Relaxed crystal structures

KNb2AsS2 (P-6m2), relaxed in r2SCAN+rVV10:
{"group": "P-6m2", "cell": {"a": 3.458, "c": 11.032}, "sites": [["As", "1a", 0, 0, 0], ["Nb", "2h", "1/3", "2/3", 0.1541], ["S", "2g", 0, 0, 0.2926], ["K", "1f", "2/3", "1/3", 0.5]]}

CsNb2AsS2 (P-6m2), relaxed in r2SCAN+rVV10:
{"group": "P-6m2", "cell": {"a": 3.504, "c": 11.619}, "sites": [["As", "1a", 0, 0, 0], ["Nb", "2h", "1/3", "2/3", 0.1452], ["S", "2g", 0, 0, 0.2751], ["Cs", "1f", "2/3", "1/3", 0.5]]}

CsNb2AsSe2 (P-6m2), relaxed in r2SCAN+rVV10:
{"group": "P-6m2", "cell": {"a": 3.58, "c": 12.028}, "sites": [["As", "1a", 0, 0, 0], ["Nb", "2h", "1/3", "2/3", 0.1374], ["Se", "2g", 0, 0, 0.2732], ["Cs", "1f", "2/3", "1/3", 0.5]]}

CsNbSe2 (P-6m2), relaxed in r2SCAN+rVV10:
{"group": "P-6m2", "cell": {"a": 3.664, "c": 8.604}, "sites": [["Nb", "1c", "1/3", "2/3", 0], ["Se", "2g", 0, 0, 0.1858], ["Cs", "1f", "2/3", "1/3", 0.5]]}

TlZr2AsSe2 (P-3m1), relaxed in r2SCAN+rVV10:
{"group": "P-3m1", "cell": {"a": 3.874, "c": 10.905}, "sites": [["As", "1a", 0, 0, 0], ["Zr", "2d", "1/3", "2/3", 0.1342], ["Se", "2d", "2/3", "1/3", 0.2853], ["Tl", "1b", 0, 0, 0.5]]}

TlHf2AsSe2 (P-3m1), relaxed in r2SCAN+rVV10:
{"group": "P-3m1", "cell": {"a": 3.751, "c": 11.774}, "sites": [["As", "1a", 0, 0, 0], ["Hf", "2d", "1/3", "2/3", 0.1296], ["Se", "2d", "2/3", "1/3", 0.2666], ["Tl", "1b", 0, 0, 0.5]]}

HgTiNbAsS2 (R3m), relaxed in r2SCAN+rVV10:
{"group": "R3m", "cell": {"a": 3.38, "c": 36.733}, "sites": [["S", "3a", 0, 0, 0], ["Nb", "3a", 0, 0, 0.3748], ["As", "3a", 0, 0, 0.089], ["Ti", "3a", 0, 0, 0.4689], ["S", "3a", 0, 0, 0.8393], ["Hg", "3a", 0, 0, 0.9203]]}

TlZr2AsTe2 (P-3m1), relaxed in r2SCAN+rVV10:
{"group": "P-3m1", "cell": {"a": 4, "c": 11.482}, "sites": [["As", "1a", 0, 0, 0], ["Zr", "2d", "1/3", "2/3", 0.1217], ["Te", "2d", "2/3", "1/3", 0.2834], ["Tl", "1b", 0, 0, 0.5]]}

InZr2AsTe2 (P-3m1), relaxed in r2SCAN+rVV10:
{"group": "P-3m1", "cell": {"a": 4.006, "c": 11.129}, "sites": [["As", "1a", 0, 0, 0], ["Zr", "2d", "1/3", "2/3", 0.1246], ["Te", "2d", "2/3", "1/3", 0.2929], ["In", "1b", 0, 0, 0.5]]}

InHf2AsTe2 (P-3m1), relaxed in r2SCAN+rVV10:
{"group": "P-3m1", "cell": {"a": 3.975, "c": 11.207}, "sites": [["As", "1a", 0, 0, 0], ["Hf", "2d", "1/3", "2/3", 0.1211], ["Te", "2d", "2/3", "1/3", 0.2851], ["In", "1b", 0, 0, 0.5]]}

TlZr2AsSe2 (R3m), relaxed in r2SCAN+rVV10:
{"group": "R3m", "cell": {"a": 3.848, "c": 33.266}, "sites": [["As", "3a", 0, 0, 0], ["Zr", "3a", 0, 0, 0.7113], ["Zr", "3a", 0, 0, 0.2887], ["Se", "3a", 0, 0, 0.4272], ["Se", "3a", 0, 0, 0.5724], ["Tl", "3a", 0, 0, 0.1676]]}

TlZr2AsSe2 (R-3m), relaxed in r2SCAN+rVV10:
{"group": "R-3m", "cell": {"a": 3.849, "c": 33.392}, "sites": [["As", "3a", 0, 0, 0], ["Zr", "6c", 0, 0, 0.3779], ["Se", "6c", 0, 0, 0.2398], ["Tl", "3b", 0, 0, 0.5]]}

TlZr2AsSe2 (P-6m2), relaxed in r2SCAN+rVV10:
{"group": "P-6m2", "cell": {"a": 3.814, "c": 11.51}, "sites": [["As", "1a", 0, 0, 0], ["Zr", "2h", "1/3", "2/3", 0.1408], ["Se", "2i", "2/3", "1/3", 0.2805], ["Tl", "1d", "1/3", "2/3", 0.5]]}
